Relaxed point defects in Ga27As26N (P1)

Each is one defect in a periodic cell, named by the atoms that it adds and removes. Nearby atoms may have rearranged, and its site needn't be the most stable one. Unless it was free, the lattice is the bulk crystal's, which may come from another functional.

Nb in place of one Ga atom (As52Ga53N2Nb, charge +2), loosely relaxed in r2SCAN:
108
Lattice="-13.7637 0.0011 0.0001 -5.7343 13.1321 0.0014 -1.1463 -5.314 -13.2642" pbc="T T T"
As -13.782 5.416 -12.87
As -6.884 5.423 -12.885
Ga -18.339 4.665 -12.769
Ga -11.471 4.676 -12.782
As -11.471 2.263 -12.39
As -4.589 2.251 -12.395
Ga -16.047 1.428 -12.261
Ga -9.2 1.399 -12.297
As -9.174 -0.966 -11.772
As -16.056 -0.949 -11.767
Ga -13.739 -1.754 -11.745
Ga -6.848 -1.76 -11.743
As -13.773 -4.176 -11.427
As -6.898 -4.178 -11.429
Ga -17.202 8.2 -11.322
Ga -10.315 8.232 -11.316
As -17.193 5.776 -10.921
As -10.32 5.796 -10.935
Ga -14.933 4.901 -10.767
Ga -8.042 4.989 -10.784
As -8.067 2.507 -10.356
Ga -12.656 1.689 -10.345
Ga -5.698 1.701 -10.298
As -14.95 2.47 -10.349
As -12.644 -0.674 -9.83
As -5.742 -0.677 -9.841
Ga -10.244 -1.369 -9.554
Ga -3.308 -1.304 -9.519
As -16.051 9.304 -9.438
As -9.158 9.345 -9.448
Ga -13.774 8.436 -9.336
Ga -6.894 8.453 -9.331
As -13.763 6.014 -8.954
As -6.845 6.022 -8.951
Ga -18.3 5.206 -8.834
Ga -11.44 5.288 -8.845
As -11.409 2.795 -8.454
As -4.529 2.769 -8.457
Nb -9.189 1.62 -8.273
Ga -16.068 1.654 -8.279
N -9.224 -0.396 -7.975
N -2.323 -0.375 -7.983
Ga -7.188 -1.097 -7.874
Ga -14.145 -1.047 -7.878
As -19.576 9.635 -7.51
As -12.692 9.605 -7.505
Ga -17.263 8.792 -7.394
Ga -10.352 8.822 -7.402
As -17.229 6.37 -6.996
As -10.354 6.394 -6.986
Ga -14.948 5.502 -6.893
Ga -8.063 5.586 -6.9
As -14.957 3.057 -6.547
As -8.076 3.095 -6.544
Ga -5.708 2.312 -6.383
Ga -12.655 2.309 -6.318
Ga -10.249 -0.843 -6.199
Ga -3.32 -0.799 -6.245
As -12.65 -0.103 -6.128
As -5.749 -0.096 -6.125
As -16.06 9.902 -5.602
As -9.175 9.939 -5.601
Ga -13.8 9.019 -5.42
Ga -6.921 9.044 -5.431
As -13.798 6.607 -5.042
As -6.908 6.628 -5.03
Ga -4.604 5.848 -4.91
Ga -11.492 5.858 -4.899
As -11.471 3.449 -4.524
As -4.592 3.439 -4.535
Ga -16.042 2.629 -4.396
Ga -9.189 2.617 -4.347
As -9.18 0.196 -4.197
As -2.3 0.208 -4.204
Ga -13.749 -0.575 -3.982
Ga -6.856 -0.583 -3.989
As -12.64 10.146 -3.589
As -5.756 10.15 -3.586
Ga -17.211 9.403 -3.477
Ga -10.325 9.412 -3.488
As -17.208 6.981 -3.094
As -10.327 6.991 -3.091
Ga -14.928 6.145 -2.935
Ga -8.054 6.149 -2.933
As -14.924 3.746 -2.523
As -8.021 3.748 -2.524
Ga -12.625 2.94 -2.427
Ga -5.722 2.936 -2.433
Ga -3.437 -0.274 -2.059
As -12.624 0.521 -2.115
As -5.741 0.518 -2.119
Ga -10.324 -0.278 -2.046
As -16.055 10.459 -1.612
As -9.176 10.465 -1.617
Ga -13.761 9.655 -1.479
Ga -6.885 9.659 -1.481
As -6.881 7.25 -1.092
As -13.774 7.25 -1.094
Ga -11.472 6.474 -0.99
Ga -4.578 6.465 -0.99
As -11.469 4.065 -0.586
As -4.582 4.057 -0.584
Ga -9.179 3.244 -0.413
Ga -2.286 3.252 -0.398
As -9.172 0.823 -0.171
As -2.296 0.829 -0.176
Ga -13.768 0.027 -0.008
Ga -6.881 0.011 -0.01

Nb in place of one Ga atom (As52Ga53N2Nb, atomic moments summing to 1.6 μB), loosely relaxed in r2SCAN:
108
Lattice="-13.7637 0.0011 0.0001 -5.7343 13.1321 0.0014 -1.1463 -5.314 -13.2642" pbc="T T T"
As -13.78 5.419 -12.869
As -6.891 5.43 -12.881
Ga -18.349 4.655 -12.776
Ga -11.466 4.666 -12.774
As -4.579 2.243 -12.399
As -11.468 2.254 -12.396
Ga -16.046 1.435 -12.268
Ga -9.167 1.451 -12.275
As -16.055 -0.945 -11.763
As -9.176 -0.942 -11.76
Ga -13.733 -1.745 -11.735
Ga -6.852 -1.747 -11.732
As -13.769 -4.173 -11.427
As -6.895 -4.171 -11.423
Ga -17.201 8.183 -11.324
Ga -10.315 8.218 -11.31
As -17.203 5.763 -10.925
As -10.319 5.791 -10.928
Ga -14.938 4.895 -10.764
Ga -8.047 4.931 -10.782
As -14.956 2.465 -10.357
As -8.049 2.502 -10.39
Ga -12.637 1.745 -10.311
Ga -5.742 1.74 -10.31
As -5.745 -0.657 -9.834
As -12.64 -0.649 -9.836
Ga -10.244 -1.385 -9.541
Ga -3.319 -1.292 -9.514
As -3.423 -3.784 -9.447
As -16.057 9.292 -9.446
Ga -13.778 8.428 -9.332
Ga -6.893 8.445 -9.329
As -13.763 6.012 -8.956
As -6.863 6.021 -8.959
Ga -18.324 5.191 -8.836
Ga -11.452 5.226 -8.842
As -11.446 2.796 -8.46
As -4.537 2.757 -8.451
Nb -9.182 1.526 -8.252
Ga -16.079 1.675 -8.279
N -9.217 -0.52 -7.958
N -2.323 -0.363 -7.981
Ga -7.198 -1.122 -7.867
Ga -14.136 -1.025 -7.881
As -19.576 9.647 -7.514
As -12.675 9.588 -7.503
Ga -17.266 8.79 -7.396
Ga -10.345 8.796 -7.397
As -17.239 6.367 -7.006
As -10.344 6.379 -7.005
Ga -14.958 5.496 -6.899
Ga -8.058 5.531 -6.892
As -14.964 3.057 -6.529
As -8.055 3.102 -6.501
Ga -5.75 2.347 -6.372
Ga -12.641 2.354 -6.378
Ga -10.247 -0.87 -6.203
Ga -3.329 -0.785 -6.246
As -12.643 -0.077 -6.131
As -5.752 -0.083 -6.13
As -16.063 9.884 -5.59
As -9.17 9.945 -5.608
Ga -13.795 9.013 -5.422
Ga -6.914 9.044 -5.432
As -13.794 6.6 -5.047
As -6.905 6.631 -5.042
Ga -11.481 5.847 -4.914
Ga -4.603 5.846 -4.91
As -11.476 3.443 -4.525
As -4.584 3.438 -4.522
Ga -16.046 2.64 -4.384
Ga -9.168 2.658 -4.38
As -9.18 0.218 -4.213
As -2.296 0.214 -4.2
Ga -13.74 -0.561 -3.993
Ga -6.86 -0.571 -3.996
As -12.637 10.152 -3.591
As -5.752 10.161 -3.59
Ga -17.211 9.398 -3.472
Ga -10.321 9.411 -3.494
As -17.207 6.978 -3.092
As -10.324 6.988 -3.099
Ga -14.925 6.145 -2.938
Ga -8.044 6.149 -2.942
As -14.917 3.746 -2.512
As -8.033 3.749 -2.506
Ga -5.733 2.943 -2.43
Ga -12.613 2.952 -2.429
Ga -10.316 -0.266 -2.066
Ga -3.437 -0.273 -2.058
As -12.622 0.531 -2.117
As -5.744 0.519 -2.114
As -16.056 10.471 -1.613
As -9.177 10.467 -1.617
Ga -13.762 9.66 -1.48
Ga -6.88 9.662 -1.484
As -13.767 7.252 -1.102
As -6.882 7.252 -1.109
Ga -11.462 6.481 -0.99
Ga -4.58 6.47 -0.988
As -11.467 4.068 -0.581
As -4.587 4.059 -0.582
Ga -9.17 3.26 -0.388
Ga -2.289 3.259 -0.392
As -9.178 0.83 -0.174
As -2.297 0.833 -0.173
Ga -13.764 0.027 -0.011
Ga -6.885 0.016 -0.003

Nb in place of one Ga atom (As52Ga53N2Nb, charge -2, atomic moments summing to 1.5 μB), loosely relaxed in r2SCAN:
108
Lattice="-13.7637 0.0011 0.0001 -5.7343 13.1321 0.0014 -1.1463 -5.314 -13.2642" pbc="T T T"
Ga -8.023 -5.291 -13.243
As -13.763 5.419 -12.859
As -6.894 5.424 -12.873
Ga -18.348 4.654 -12.789
Ga -11.444 4.656 -12.748
As -11.436 2.241 -12.373
As -4.556 2.251 -12.422
Ga -16.026 1.446 -12.286
Ga -9.125 1.438 -12.207
Ga -13.772 -1.751 -11.824
As -16.049 -0.946 -11.83
Ga -6.832 -1.739 -11.684
As -9.188 -0.966 -11.724
As -13.773 -4.174 -11.428
As -6.872 -4.169 -11.401
Ga -17.207 8.157 -11.313
Ga -10.289 8.204 -11.291
As -17.207 5.744 -10.928
As -10.288 5.771 -10.902
Ga -8.024 4.835 -10.762
Ga -14.931 4.908 -10.751
As -14.938 2.47 -10.364
Ga -5.733 1.733 -10.345
Ga -12.606 1.775 -10.265
As -8.054 2.44 -10.286
As -5.565 -0.65 -9.894
As -12.794 -0.64 -9.917
Ga -10.506 -1.438 -9.621
Ga -3.241 -1.296 -9.551
As -16.072 9.264 -9.455
As -9.13 9.343 -9.429
Ga -6.881 8.409 -9.321
Ga -13.745 8.509 -9.272
As -6.857 5.988 -8.954
As -13.756 6.065 -8.955
Ga -18.317 5.166 -8.83
Ga -11.464 5.191 -8.827
As -4.547 2.738 -8.451
As -11.332 2.787 -8.457
Ga -16.08 1.687 -8.286
Nb -9.183 1.117 -8.196
N -10.053 -0.567 -7.956
N -2.303 -0.356 -7.983
Ga -14.145 -1.031 -7.88
Ga -7.081 -0.636 -7.944
As -19.572 9.635 -7.513
As -12.65 9.832 -7.546
Ga -17.259 8.781 -7.388
Ga -10.401 8.827 -7.399
As -17.233 6.359 -7.006
As -10.32 6.384 -7.023
Ga -14.946 5.505 -6.906
Ga -8.042 5.452 -6.882
As -8.068 3.024 -6.594
As -14.951 3.064 -6.532
Ga -12.616 2.369 -6.436
Ga -5.745 2.358 -6.34
Ga -3.252 -0.771 -6.209
Ga -10.509 -0.891 -6.105
As -5.578 -0.051 -6.072
As -12.8 -0.044 -6.053
As -16.071 9.863 -5.562
As -9.15 9.946 -5.615
Ga -13.749 9.08 -5.507
Ga -6.905 9.03 -5.425
As -13.773 6.647 -5.078
As -6.893 6.619 -5.049
Ga -4.59 5.85 -4.903
Ga -11.468 5.851 -4.939
As -11.457 3.438 -4.559
Ga -9.136 2.642 -4.457
As -4.561 3.454 -4.511
Ga -16.028 2.651 -4.384
As -9.191 0.199 -4.242
As -2.293 0.228 -4.135
Ga -6.843 -0.566 -4.039
Ga -13.783 -0.55 -3.906
As -12.626 10.159 -3.605
As -5.748 10.154 -3.573
Ga -17.203 9.379 -3.456
Ga -10.309 9.42 -3.501
As -17.197 6.969 -3.073
As -10.311 6.99 -3.107
Ga -14.894 6.165 -2.962
Ga -8.029 6.139 -2.948
Ga -12.585 2.954 -2.455
As -8.04 3.73 -2.54
As -14.89 3.76 -2.524
Ga -5.735 2.948 -2.439
Ga -10.265 -0.258 -2.073
As -12.579 0.536 -2.092
As -5.778 0.522 -2.11
Ga -3.473 -0.264 -2.035
As -16.044 10.477 -1.613
As -9.177 10.466 -1.606
Ga -6.878 9.649 -1.473
Ga -13.745 9.67 -1.485
As -6.898 7.236 -1.09
As -13.734 7.261 -1.116
Ga -11.425 6.49 -0.984
Ga -4.588 6.462 -0.981
As -11.419 4.065 -0.613
As -4.611 4.052 -0.575
Ga -9.118 3.259 -0.391
Ga -2.309 3.265 -0.425
As -9.173 0.825 -0.153
As -2.296 0.836 -0.168
Ga -13.757 0.019 -0.006

Nb in place of one Ga atom (As52Ga53N2Nb, charge -4, atomic moments summing to 1.6 μB), loosely relaxed in r2SCAN:
108
Lattice="-13.7637 0.0011 0.0001 -5.7343 13.1321 0.0014 -1.1463 -5.314 -13.2642" pbc="T T T"
Ga -1.173 -5.281 -13.261
Ga -7.99 -5.277 -13.22
As -10.249 -4.41 -13.231
As -13.769 5.428 -12.874
As -6.896 5.427 -12.875
Ga -18.351 4.63 -12.77
Ga -11.466 4.645 -12.772
As -11.472 2.235 -12.386
As -4.591 2.214 -12.378
Ga -16.052 1.406 -12.251
Ga -9.159 1.449 -12.268
As -16.068 -0.981 -11.796
As -9.157 -0.932 -11.807
Ga -13.731 -1.749 -11.734
Ga -6.846 -1.75 -11.733
As -13.769 -4.175 -11.404
As -6.859 -4.175 -11.369
Ga -10.295 8.194 -11.251
Ga -17.186 8.212 -11.198
As -17.205 5.762 -10.915
As -10.315 5.755 -10.919
Ga -14.933 4.893 -10.777
Ga -8.04 4.903 -10.772
As -14.95 2.478 -10.361
As -8.046 2.489 -10.378
Ga -12.642 1.707 -10.295
Ga -5.745 1.703 -10.286
As -12.604 -0.68 -9.842
As -5.72 -0.684 -9.846
Ga -10.195 -1.279 -9.578
Ga -3.306 -1.283 -9.525
As -3.43 -3.774 -9.421
As -16.046 9.37 -9.367
Ga -13.793 8.446 -9.292
Ga -6.898 8.469 -9.301
As -13.765 6.017 -8.954
As -6.878 6.043 -8.959
Ga -11.456 5.192 -8.837
Ga -4.578 5.195 -8.835
As -11.426 2.768 -8.461
As -4.547 2.779 -8.452
Ga -16.094 1.657 -8.291
Ga -9.195 1.67 -8.332
N -9.188 -0.351 -8.088
N -2.322 -0.362 -8.001
Ga -14.145 -1.024 -7.891
Ga -7.266 -1.028 -7.919
As -19.535 9.64 -7.497
As -12.671 9.636 -7.498
Ga -10.358 8.807 -7.37
Ga -17.239 8.794 -7.33
As -17.214 6.354 -7.005
As -10.344 6.371 -7.011
Ga -14.941 5.474 -6.888
Ga -8.064 5.497 -6.906
As -14.949 3.053 -6.551
As -8.068 3.071 -6.581
Ga -10.191 -0.768 -6.36
Ga -12.643 2.29 -6.391
Ga -5.769 2.293 -6.395
Ga -3.348 -0.762 -6.284
As -12.625 -0.118 -6.126
As -5.772 -0.121 -6.133
As -16.063 9.964 -5.565
As -9.175 9.951 -5.578
Ga -6.917 9.049 -5.436
Ga -13.815 9.051 -5.432
As -6.904 6.623 -5.055
As -13.79 6.629 -5.048
Ga -11.488 5.837 -4.919
Ga -4.604 5.817 -4.923
As -11.484 3.429 -4.55
Ga -9.171 2.629 -4.456
As -4.604 3.409 -4.547
Ga -2.296 2.604 -4.427
As -9.202 0.204 -4.297
As -2.354 0.189 -4.174
Ga -6.891 -0.564 -4.009
Ga -13.775 -0.537 -4.006
As -12.636 10.149 -3.581
As -5.744 10.166 -3.596
Ga -17.195 9.383 -3.474
Ga -10.322 9.397 -3.49
As -17.22 6.947 -3.093
As -10.325 6.966 -3.091
Ga -8.04 6.124 -2.953
Ga -14.929 6.134 -2.947
As -14.936 3.733 -2.563
As -8.047 3.718 -2.56
Ga -12.639 2.925 -2.449
Ga -5.745 2.923 -2.446
As -12.653 0.508 -2.103
As -5.761 0.506 -2.101
Ga -3.451 -0.258 -2.034
Nb -10.206 -0.166 -2.004
As -16.064 10.448 -1.598
As -9.178 10.467 -1.608
Ga -13.771 9.636 -1.475
Ga -6.876 9.664 -1.497
As -13.769 7.226 -1.09
As -6.885 7.249 -1.112
Ga -11.462 6.444 -0.988
Ga -4.584 6.447 -0.987
As -11.469 4.035 -0.595
As -4.595 4.04 -0.593
Ga -9.148 3.282 -0.404
Ga -2.289 3.258 -0.427
As -2.329 0.836 -0.129

Nb in place of one Ga atom (As52Ga53N2Nb, charge -1, atomic moments summing to 0.8 μB), loosely relaxed in r2SCAN:
108
Lattice="-13.7637 0.0011 0.0001 -5.7343 13.1321 0.0014 -1.1463 -5.314 -13.2642" pbc="T T T"
Ga -14.91 -5.302 -13.262
Ga -8.021 -5.294 -13.248
As -13.769 5.419 -12.861
As -6.9 5.41 -12.863
Ga -18.346 4.66 -12.783
Ga -11.452 4.661 -12.759
As -11.452 2.246 -12.377
As -4.548 2.257 -12.42
Ga -16.016 1.444 -12.279
Ga -9.163 1.409 -12.266
Ga -13.762 -1.757 -11.811
As -16.037 -0.948 -11.823
Ga -6.827 -1.749 -11.69
As -9.186 -0.97 -11.709
As -13.778 -4.181 -11.418
As -6.876 -4.173 -11.404
Ga -17.209 8.166 -11.316
Ga -10.291 8.208 -11.297
As -17.208 5.752 -10.921
As -10.306 5.774 -10.907
Ga -8.057 4.84 -10.759
Ga -14.933 4.913 -10.751
Ga -5.71 1.708 -10.351
As -8.053 2.404 -10.355
As -14.931 2.477 -10.357
Ga -12.598 1.783 -10.257
As -5.551 -0.667 -9.905
As -12.783 -0.632 -9.903
Ga -10.499 -1.426 -9.594
Ga -3.225 -1.308 -9.55
As -16.067 9.277 -9.449
As -9.135 9.336 -9.43
Ga -6.894 8.395 -9.316
Ga -13.74 8.518 -9.273
As -13.766 6.075 -8.957
As -6.87 5.963 -8.949
Ga -11.477 5.212 -8.83
Ga -4.558 5.155 -8.83
As -4.547 2.728 -8.452
As -11.301 2.811 -8.458
Ga -16.072 1.679 -8.284
Nb -9.095 1.214 -8.205
Ga -7.037 -0.629 -7.951
N -9.992 -0.436 -7.969
N -2.298 -0.362 -7.983
Ga -14.144 -1.04 -7.879
As -19.578 9.624 -7.511
As -12.653 9.846 -7.548
Ga -17.269 8.773 -7.395
Ga -10.405 8.839 -7.401
As -17.237 6.353 -7.01
As -10.344 6.395 -7.021
Ga -14.946 5.507 -6.907
Ga -8.083 5.458 -6.888
As -8.068 3.015 -6.511
As -14.941 3.065 -6.538
Ga -12.605 2.372 -6.44
Ga -5.725 2.337 -6.333
Ga -3.239 -0.779 -6.209
Ga -10.509 -0.896 -6.126
As -5.567 -0.063 -6.062
As -12.794 -0.043 -6.064
As -16.07 9.863 -5.582
As -9.154 9.944 -5.615
Ga -13.744 9.084 -5.51
Ga -6.918 9.016 -5.427
As -6.905 6.599 -5.056
As -13.779 6.653 -5.078
Ga -4.594 5.849 -4.907
Ga -11.477 5.858 -4.931
As -11.469 3.444 -4.551
As -4.555 3.455 -4.514
Ga -9.169 2.632 -4.382
Ga -16.018 2.651 -4.388
As -9.194 0.192 -4.253
As -2.288 0.228 -4.142
Ga -6.841 -0.573 -4.035
Ga -13.78 -0.559 -3.912
As -5.756 10.145 -3.58
As -12.63 10.156 -3.603
Ga -17.208 9.386 -3.465
Ga -10.312 9.42 -3.501
As -17.2 6.974 -3.081
As -10.316 6.991 -3.105
Ga -8.039 6.135 -2.951
Ga -14.899 6.168 -2.962
As -8.032 3.731 -2.511
As -14.894 3.762 -2.523
Ga -12.593 2.949 -2.447
Ga -5.726 2.944 -2.44
Ga -10.28 -0.269 -2.079
As -12.589 0.526 -2.089
As -5.776 0.521 -2.113
Ga -3.469 -0.265 -2.04
As -16.048 10.472 -1.615
As -9.179 10.467 -1.61
Ga -13.749 9.669 -1.485
Ga -6.883 9.651 -1.474
As -6.891 7.235 -1.105
As -13.74 7.261 -1.115
Ga -11.435 6.487 -0.987
Ga -4.58 6.464 -0.982
As -11.426 4.063 -0.607
As -4.606 4.053 -0.577
Ga -9.135 3.245 -0.373
Ga -2.304 3.265 -0.419
As -9.172 0.814 -0.163
As -2.297 0.836 -0.17

Nb in place of one Ga atom (As52Ga53N2Nb, charge +1, atomic moments summing to 0.9 μB), loosely relaxed in r2SCAN:
108
Lattice="-13.7637 0.0011 0.0001 -5.7343 13.1321 0.0014 -1.1463 -5.314 -13.2642" pbc="T T T"
As -13.782 5.416 -12.868
As -6.885 5.427 -12.883
Ga -18.342 4.658 -12.771
Ga -11.469 4.67 -12.778
As -4.579 2.246 -12.396
As -11.468 2.258 -12.396
Ga -16.042 1.431 -12.261
Ga -9.186 1.423 -12.279
As -9.176 -0.957 -11.768
As -16.056 -0.948 -11.765
Ga -6.851 -1.753 -11.737
Ga -13.736 -1.749 -11.741
As -13.772 -4.174 -11.428
As -6.9 -4.176 -11.427
Ga -17.203 8.19 -11.324
Ga -10.32 8.222 -11.313
As -17.198 5.769 -10.921
As -10.323 5.792 -10.93
Ga -14.936 4.892 -10.763
Ga -8.05 4.96 -10.787
As -14.944 2.462 -10.35
As -8.05 2.512 -10.374
Ga -12.629 1.725 -10.321
Ga -5.723 1.729 -10.306
As -12.65 -0.658 -9.836
As -5.745 -0.662 -9.839
Ga -10.257 -1.38 -9.558
Ga -3.315 -1.299 -9.517
As -16.052 9.292 -9.444
As -9.162 9.345 -9.449
Ga -13.774 8.418 -9.335
Ga -6.895 8.451 -9.331
As -13.755 5.997 -8.953
As -6.859 6.024 -8.958
Ga -18.316 5.198 -8.834
Ga -11.437 5.229 -8.843
As -11.401 2.761 -8.451
As -4.526 2.762 -8.456
Ga -16.069 1.664 -8.277
Nb -9.112 1.56 -8.229
N -9.236 -0.463 -7.974
N -2.325 -0.369 -7.982
Ga -7.2 -1.114 -7.877
Ga -14.142 -1.034 -7.88
As -19.577 9.644 -7.514
As -12.692 9.596 -7.506
Ga -17.267 8.79 -7.399
Ga -10.355 8.81 -7.403
As -17.235 6.368 -7.002
As -10.36 6.388 -6.999
Ga -14.955 5.493 -6.896
Ga -8.064 5.591 -6.892
As -14.951 3.053 -6.535
As -8.057 3.143 -6.509
Ga -12.631 2.339 -6.367
Ga -5.725 2.331 -6.383
Ga -10.264 -0.859 -6.196
Ga -3.328 -0.793 -6.247
As -12.654 -0.084 -6.127
As -5.757 -0.088 -6.132
As -16.065 9.891 -5.598
As -9.176 9.942 -5.607
Ga -13.801 9.015 -5.42
Ga -6.916 9.055 -5.43
As -13.797 6.601 -5.046
As -6.903 6.645 -5.032
Ga -11.487 5.85 -4.906
Ga -4.605 5.848 -4.911
As -11.475 3.443 -4.524
As -4.589 3.438 -4.531
Ga -16.043 2.636 -4.394
Ga -9.183 2.633 -4.357
As -9.183 0.204 -4.206
As -2.303 0.212 -4.201
Ga -13.748 -0.564 -3.987
Ga -6.86 -0.579 -3.994
As -12.64 10.148 -3.59
As -5.755 10.16 -3.585
Ga -17.214 9.401 -3.474
Ga -10.324 9.412 -3.492
As -17.208 6.979 -3.093
As -10.327 6.99 -3.095
Ga -14.926 6.146 -2.936
Ga -8.05 6.154 -2.938
As -14.923 3.747 -2.519
As -8.026 3.751 -2.517
Ga -12.619 2.95 -2.428
Ga -5.728 2.939 -2.434
Ga -10.324 -0.273 -2.054
Ga -3.439 -0.275 -2.058
As -12.626 0.529 -2.116
As -5.745 0.518 -2.118
As -16.057 10.465 -1.613
As -9.176 10.465 -1.617
Ga -13.763 9.657 -1.479
Ga -6.882 9.66 -1.48
As -6.882 7.25 -1.094
As -13.77 7.252 -1.097
Ga -11.466 6.479 -0.99
Ga -4.578 6.469 -0.987
As -11.468 4.067 -0.584
As -4.587 4.059 -0.584
Ga -9.176 3.252 -0.403
Ga -2.289 3.255 -0.395
As -9.176 0.827 -0.173
As -2.299 0.83 -0.174
Ga -13.767 0.027 -0.009
Ga -6.885 0.011 -0.009

Nb in place of one Ga atom (As52Ga53N2Nb, charge +2), loosely relaxed in HSE06:
108
Lattice="-13.7637 0.0011 0.0001 -5.7343 13.1321 0.0014 -1.1463 -5.314 -13.2642" pbc="T T T"
As -13.782 5.417 -12.871
As -6.887 5.422 -12.882
Ga -18.341 4.665 -12.766
Ga -11.472 4.676 -12.786
As -11.462 2.264 -12.393
As -4.588 2.251 -12.388
Ga -16.045 1.426 -12.257
Ga -9.198 1.396 -12.289
As -16.06 -0.953 -11.764
As -9.173 -0.97 -11.769
Ga -13.742 -1.757 -11.746
Ga -6.845 -1.762 -11.748
As -13.773 -4.177 -11.423
As -6.894 -4.179 -11.43
Ga -17.2 8.2 -11.322
Ga -10.311 8.232 -11.317
As -17.19 5.776 -10.921
As -10.325 5.793 -10.936
Ga -14.93 4.896 -10.771
Ga -8.048 4.988 -10.782
Ga -12.643 1.688 -10.349
Ga -5.702 1.7 -10.291
As -14.942 2.465 -10.345
As -8.079 2.507 -10.331
As -12.648 -0.673 -9.829
As -5.74 -0.679 -9.844
Ga -10.248 -1.363 -9.557
Ga -3.307 -1.306 -9.514
As -16.048 9.308 -9.439
As -9.157 9.343 -9.445
Ga -13.773 8.433 -9.338
Ga -6.894 8.448 -9.326
As -13.767 6.013 -8.956
As -6.847 6.017 -8.952
Ga -18.3 5.205 -8.835
Ga -11.444 5.288 -8.848
As -11.382 2.793 -8.458
As -4.527 2.768 -8.454
Nb -9.19 1.618 -8.272
Ga -16.064 1.652 -8.278
N -9.221 -0.382 -7.979
N -2.324 -0.374 -7.983
Ga -7.183 -1.091 -7.876
Ga -14.15 -1.047 -7.879
As -19.576 9.637 -7.51
As -12.695 9.611 -7.509
Ga -17.262 8.796 -7.396
Ga -10.355 8.821 -7.401
As -17.228 6.372 -7
As -10.356 6.389 -6.989
Ga -14.951 5.5 -6.895
Ga -8.064 5.587 -6.904
As -8.092 3.09 -6.562
As -14.949 3.054 -6.546
Ga -5.714 2.307 -6.386
Ga -12.645 2.307 -6.322
Ga -10.25 -0.838 -6.195
Ga -3.316 -0.798 -6.247
As -12.651 -0.106 -6.131
As -5.746 -0.099 -6.123
As -16.059 9.907 -5.603
As -9.175 9.941 -5.603
Ga -13.797 9.024 -5.423
Ga -6.922 9.039 -5.433
As -13.799 6.61 -5.045
As -6.906 6.622 -5.027
Ga -4.599 5.849 -4.91
Ga -11.492 5.865 -4.896
As -4.595 3.438 -4.539
As -11.472 3.455 -4.529
Ga -16.042 2.631 -4.396
Ga -9.196 2.613 -4.351
As -9.177 0.194 -4.197
As -2.298 0.21 -4.205
Ga -13.75 -0.576 -3.98
Ga -6.853 -0.583 -3.985
As -12.641 10.146 -3.587
As -5.761 10.147 -3.587
Ga -17.215 9.406 -3.477
Ga -10.326 9.416 -3.488
As -17.21 6.984 -3.09
As -10.328 6.995 -3.084
Ga -14.928 6.147 -2.936
Ga -8.054 6.147 -2.93
As -14.925 3.747 -2.524
As -8.024 3.743 -2.528
Ga -12.626 2.942 -2.427
Ga -5.724 2.933 -2.434
Ga -3.436 -0.271 -2.062
As -12.624 0.522 -2.115
As -5.742 0.516 -2.115
Ga -10.324 -0.277 -2.048
As -16.06 10.461 -1.612
As -9.176 10.468 -1.619
Ga -13.766 9.659 -1.478
Ga -6.888 9.66 -1.479
As -13.778 7.255 -1.094
As -6.882 7.251 -1.087
Ga -11.475 6.474 -0.986
Ga -4.577 6.468 -0.984
As -11.468 4.062 -0.587
As -4.582 4.058 -0.59
Ga -9.179 3.242 -0.411
Ga -2.288 3.251 -0.398
As -9.174 0.823 -0.172
As -2.293 0.827 -0.176
Ga -13.764 0.025 -0.007
Ga -6.882 0.011 -0.009
